Relaxed surfaces of ReSnCl6 (P-31c)

Miller indices refer to the conventional cell with roughly a = 6.8 Å, c = 11.5 Å. A slab's termination, or an adsorbate's site, needn't be the most stable one. Unless it was free, the lattice is the bulk crystal's, which may come from another functional.

A (0001) slab (24 Cl, 4 Re and 4 Sn atoms), relaxed in r2SCAN+rVV10 with the first 12 atoms held:
32
Lattice="6.6142 0 0 0 11.7822 0 0 0 23.1078" pbc="T T F"
Cl 5.918 1.686 10.037
Cl 2.558 4.233 10.031
Cl 5.474 5.862 9.987
Cl 2.611 7.578 10.037
Cl 5.865 10.124 10.031
Cl 2.167 11.753 9.987
Cl 5.023 0.029 13.121
Cl 1.325 1.658 13.077
Cl 4.579 4.205 13.07
Cl 1.716 5.92 13.121
Cl 4.632 7.549 13.077
Cl 1.272 10.096 13.07
Cl 1.134 1.673 7.25
Cl 4.441 7.564 7.25
Cl 4.476 4.236 7.257
Cl 1.581 5.873 7.297
Cl 1.169 10.127 7.257
Cl 4.889 11.765 7.297
Sn 3.523 1.994 8.646
Sn 0.216 7.885 8.646
Re 3.523 5.885 8.65
Re 0.216 11.776 8.65
Re 0.359 0.006 14.458
Sn 0.359 3.897 14.462
Re 3.666 5.897 14.458
Sn 3.667 9.788 14.462
Cl 2.301 0.018 15.811
Cl 5.608 5.909 15.811
Cl 6.021 1.655 15.851
Cl 2.749 4.218 15.858
Cl 2.713 7.546 15.851
Cl 6.056 10.109 15.858

A (11-26) slab (96 Cl, 16 Re and 16 Sn atoms), relaxed in r2SCAN+rVV10 with the first 64 atoms held:
128
Lattice="11.7822 0 0 0 23.2438 0 0 0 29.4533" pbc="T T F"
Cl 0.029 3.873 12.063
Cl 5.862 15.495 12.063
Re 0.006 1.515 12.247
Sn 3.896 1.515 12.247
Cl 7.549 4.234 12.22
Cl 4.205 4.283 12.241
Sn 1.995 13.137 12.247
Re 5.885 13.137 12.247
Cl 1.686 15.905 12.241
Cl 10.124 15.856 12.22
Cl 1.686 10.368 12.252
Cl 10.124 10.417 12.273
Cl 4.205 21.99 12.252
Cl 7.549 22.039 12.273
Cl 5.862 10.778 12.431
Cl 0.029 22.4 12.431
Cl 5.92 6.738 13.716
Cl 11.753 18.359 13.716
Cl 10.096 1.61 13.905
Cl 1.658 1.659 13.926
Re 5.897 4.379 13.9
Sn 9.788 4.379 13.9
Cl 1.658 7.098 13.873
Cl 10.096 7.147 13.895
Cl 7.578 13.232 13.905
Cl 4.233 13.281 13.926
Sn 7.886 16.001 13.9
Re 11.776 16.001 13.9
Cl 4.233 18.72 13.873
Cl 7.578 18.769 13.895
Cl 5.92 2.02 14.084
Cl 11.753 13.642 14.084
Cl 0.029 9.602 15.369
Cl 5.862 21.224 15.369
Cl 4.205 10.011 15.548
Cl 7.549 9.962 15.527
Cl 1.686 21.633 15.548
Cl 10.124 21.584 15.527
Cl 4.205 4.475 15.559
Cl 7.549 4.524 15.58
Re 0.006 7.243 15.553
Sn 3.896 7.243 15.553
Cl 1.686 16.096 15.559
Cl 10.124 16.146 15.58
Sn 1.995 18.865 15.553
Re 5.885 18.865 15.553
Cl 0.029 4.884 15.737
Cl 5.862 16.506 15.737
Cl 11.753 0.844 17.023
Cl 5.92 12.466 17.023
Cl 4.233 1.205 17.18
Cl 7.578 1.254 17.201
Cl 10.096 7.339 17.212
Cl 1.658 7.388 17.233
Re 5.897 10.107 17.207
Sn 9.788 10.107 17.207
Cl 1.658 12.827 17.18
Cl 10.096 12.876 17.201
Cl 4.233 19.01 17.233
Cl 7.578 18.961 17.212
Sn 7.886 21.729 17.207
Re 11.776 21.729 17.207
Cl 5.92 7.749 17.391
Cl 11.753 19.37 17.391
Cl 7.053 7.258 6.942
Cl 10.621 18.88 6.942
Cl 3.849 8.236 7.055
Cl 2.042 19.858 7.055
Re 5.604 7.705 8.617
Cl 6.145 10.053 8.551
Re 0.287 19.327 8.617
Cl 11.528 21.675 8.551
Cl 4.748 5.553 8.723
Cl 1.143 17.175 8.723
Cl 1.574 10.003 8.846
Cl 4.318 21.625 8.846
Sn 2.137 7.401 8.908
Sn 3.754 19.023 8.908
Cl 10.063 10.112 8.958
Cl 7.61 21.734 8.958
Cl 5.855 0.956 10.328
Cl 7.218 7.35 10.274
Cl 0.036 12.578 10.328
Cl 10.456 18.972 10.274
Cl 3.997 8.199 10.457
Cl 1.895 19.821 10.457
Cl 10.102 1.306 10.584
Cl 1.656 1.397 10.564
Sn 7.834 10.138 10.608
Re 11.748 10.229 10.613
Cl 7.571 12.928 10.584
Cl 4.235 13.019 10.564
Sn 9.839 21.76 10.608
Re 5.925 21.851 10.613
Cl 11.769 7.888 10.813
Cl 5.904 19.51 10.813
Cl 5.878 3.735 18.639
Cl 0.013 15.357 18.639
Re 5.857 1.393 18.841
Sn 1.943 1.483 18.845
Re 0.034 13.015 18.841
Sn 3.948 13.105 18.845
Cl 7.547 10.225 18.889
Cl 4.211 10.315 18.869
Cl 10.126 21.847 18.889
Cl 1.68 21.937 18.869
Cl 9.882 3.431 18.993
Cl 7.791 15.053 18.993
Cl 11.746 10.667 19.126
Cl 5.927 22.288 19.126
Cl 1.324 4.271 19.173
Cl 4.567 15.893 19.173
Cl 4.173 1.512 20.495
Sn 8.023 4.224 20.545
Cl 1.718 13.133 20.495
Sn 9.65 15.846 20.545
Cl 7.465 1.621 20.607
Cl 10.208 13.243 20.607
Cl 10.646 6.076 20.728
Cl 7.027 17.698 20.728
Re 11.494 3.921 20.832
Re 6.18 15.543 20.832
Cl 0.246 1.571 20.896
Cl 5.645 13.193 20.896
Cl 9.74 3.393 22.396
Cl 7.933 15.015 22.396
Cl 1.164 4.362 22.505
Cl 4.727 15.984 22.505

A (2-1-14) slab (72 Cl, 12 Re and 12 Sn atoms), relaxed in r2SCAN+rVV10 with the first 44 atoms held:
96
Lattice="11.7822 0 0 0 17.3925 0 0 0 30.1666" pbc="T T F"
Cl 11.753 1.298 11.679
Cl 0.029 9.995 11.679
Cl 4.233 4.844 12.153
Cl 7.578 4.808 12.193
Cl 4.205 13.505 12.193
Cl 7.549 13.54 12.153
Cl 1.658 7.796 13.595
Cl 10.096 7.831 13.555
Cl 1.686 16.527 13.555
Cl 10.124 16.492 13.595
Cl 5.92 7.534 13.889
Cl 5.862 16.23 13.889
Sn 7.886 0.741 13.979
Re 11.776 0.741 13.979
Re 0.006 9.438 13.979
Sn 3.896 9.438 13.979
Cl 5.862 2.645 14.068
Cl 5.92 11.341 14.068
Cl 1.686 2.348 14.402
Cl 10.124 2.383 14.362
Cl 10.096 11.044 14.402
Cl 1.658 11.079 14.362
Cl 7.549 5.335 15.804
Cl 4.205 5.37 15.764
Cl 4.233 14.031 15.804
Cl 7.578 14.067 15.764
Cl 0.029 5.073 16.098
Cl 11.753 13.77 16.098
Re 5.897 6.977 16.188
Sn 9.788 6.977 16.188
Sn 1.995 15.673 16.188
Re 5.885 15.673 16.188
Cl 11.753 0.184 16.278
Cl 0.029 8.88 16.278
Cl 4.205 8.583 16.612
Cl 7.549 8.619 16.572
Cl 4.233 17.315 16.572
Cl 7.578 17.28 16.612
Cl 1.658 2.875 18.014
Cl 10.096 2.91 17.974
Cl 1.686 11.606 17.974
Cl 10.124 11.571 18.014
Cl 5.92 6.42 18.487
Cl 5.862 15.116 18.487
Cl 11.386 6.232 7.433
Cl 0.396 14.927 7.433
Cl 0.743 3.565 9.103
Cl 9.234 4.282 9.078
Cl 11.04 12.26 9.103
Cl 2.549 12.978 9.078
Cl 5.844 3.754 9.477
Cl 5.939 12.45 9.477
Re 11.292 5.535 9.594
Re 0.491 14.23 9.593
Sn 7.485 5.961 9.87
Sn 4.298 14.657 9.871
Cl 1.427 6.625 10.205
Cl 9.841 7.326 10.188
Cl 10.356 15.32 10.205
Cl 1.941 16.021 10.188
Cl 7.455 1.52 11.335
Cl 4.327 10.216 11.335
Cl 4.102 1.62 11.383
Cl 7.68 10.316 11.383
Sn 1.634 3.42 11.713
Sn 10.149 12.117 11.713
Re 5.794 3.166 11.776
Re 5.989 11.862 11.776
Cl 11.105 4.762 11.901
Cl 0.678 13.457 11.901
Cl 6.568 2.957 18.265
Cl 5.213 11.654 18.265
Re 0.098 4.552 18.391
Re 11.684 13.249 18.391
Sn 4.257 4.298 18.454
Sn 7.525 12.994 18.454
Cl 1.789 6.098 18.784
Cl 10.218 6.199 18.832
Cl 9.993 14.794 18.784
Cl 1.564 14.895 18.832
Cl 7.832 0.392 19.978
Cl 4.464 1.093 19.962
Cl 3.95 9.089 19.978
Cl 7.317 9.791 19.961
Sn 10.188 1.757 20.296
Sn 1.593 10.453 20.296
Re 6.381 2.183 20.573
Re 5.4 10.881 20.573
Cl 0.047 3.965 20.689
Cl 11.735 12.661 20.689
Cl 8.439 3.436 21.089
Cl 5.148 4.153 21.063
Cl 3.342 12.133 21.089
Cl 6.633 12.851 21.063
Cl 6.287 1.486 22.734
Cl 5.495 10.183 22.734

A (11-24) slab (72 Cl, 12 Re and 12 Sn atoms), relaxed in r2SCAN+rVV10 with the first 48 atoms held:
96
Lattice="11.7822 0 0 0 17.8249 0 0 0 30.8111" pbc="T T F"
Cl 7.578 0.346 12.741
Cl 4.205 9.258 12.741
Cl 4.233 0.39 12.771
Cl 7.549 9.302 12.771
Cl 11.753 0.715 12.993
Cl 0.029 9.628 12.993
Sn 7.886 3.067 13.25
Re 11.776 3.067 13.25
Re 0.006 11.979 13.25
Sn 3.896 11.979 13.25
Cl 11.753 5.419 13.506
Cl 0.029 14.331 13.506
Cl 4.233 5.744 13.728
Cl 7.549 14.656 13.728
Cl 7.578 5.788 13.758
Cl 4.205 14.701 13.758
Cl 1.686 2.853 14.897
Cl 10.124 2.898 14.927
Cl 1.658 11.81 14.927
Cl 10.096 11.766 14.897
Cl 5.862 3.223 15.149
Cl 5.92 12.135 15.149
Sn 1.995 5.575 15.406
Re 5.885 5.575 15.406
Re 5.897 14.487 15.406
Sn 9.788 14.487 15.406
Cl 5.862 7.926 15.662
Cl 5.92 16.839 15.662
Cl 1.686 8.296 15.914
Cl 10.124 8.252 15.884
Cl 1.658 17.164 15.884
Cl 10.096 17.208 15.914
Cl 4.233 5.405 17.083
Cl 7.578 5.361 17.053
Cl 4.205 14.273 17.053
Cl 7.549 14.318 17.083
Cl 11.753 5.73 17.305
Cl 0.029 14.643 17.305
Sn 7.886 8.082 17.562
Re 11.776 8.082 17.562
Re 0.006 16.995 17.562
Sn 3.896 16.995 17.562
Cl 0.029 1.522 17.818
Cl 11.753 10.434 17.818
Cl 7.549 1.847 18.04
Cl 4.233 10.759 18.04
Cl 4.205 1.891 18.07
Cl 7.578 10.804 18.07
Cl 10.618 7.171 6.974
Cl 2.044 8.09 7.247
Cl 1.124 5.157 8.424
Re 0.291 7.305 8.697
Sn 3.77 6.949 8.922
Cl 11.548 9.628 9.052
Cl 4.315 9.524 9.327
Cl 7.556 0.996 9.44
Cl 4.174 1.126 9.484
Cl 7.607 9.616 9.454
Cl 10.457 6.675 10.27
Cl 1.908 7.453 10.59
Cl 5.81 16.237 10.631
Cl 5.907 7.088 10.873
Re 5.973 0.656 11.022
Re 5.924 9.427 11.104
Sn 9.836 9.352 11.081
Sn 2.206 0.512 11.192
Cl 5.853 11.788 11.258
Cl 5.897 3.049 11.454
Cl 1.775 3.085 11.589
Cl 10.163 3.261 11.564
Cl 10.103 12.095 11.578
Cl 1.656 12.176 11.574
Cl 10.126 7.885 19.237
Cl 1.679 7.966 19.233
Cl 1.619 16.801 19.247
Cl 10.007 16.977 19.222
Cl 5.885 17.013 19.357
Sn 9.576 1.725 19.619
Cl 5.93 8.274 19.553
Re 5.858 10.635 19.707
Sn 1.947 10.709 19.73
Re 5.809 1.581 19.789
Cl 5.875 12.974 19.938
Cl 5.973 3.825 20.18
Cl 9.875 12.609 20.22
Cl 1.327 13.386 20.54
Cl 7.608 1.111 21.327
Cl 4.226 1.241 21.372
Cl 4.176 10.446 21.357
Cl 7.467 10.539 21.484
Cl 0.234 10.433 21.759
Sn 8.013 13.113 21.888
Re 11.492 12.757 22.113
Cl 10.66 14.906 22.386
Cl 9.739 11.973 23.564
Cl 1.165 12.891 23.836
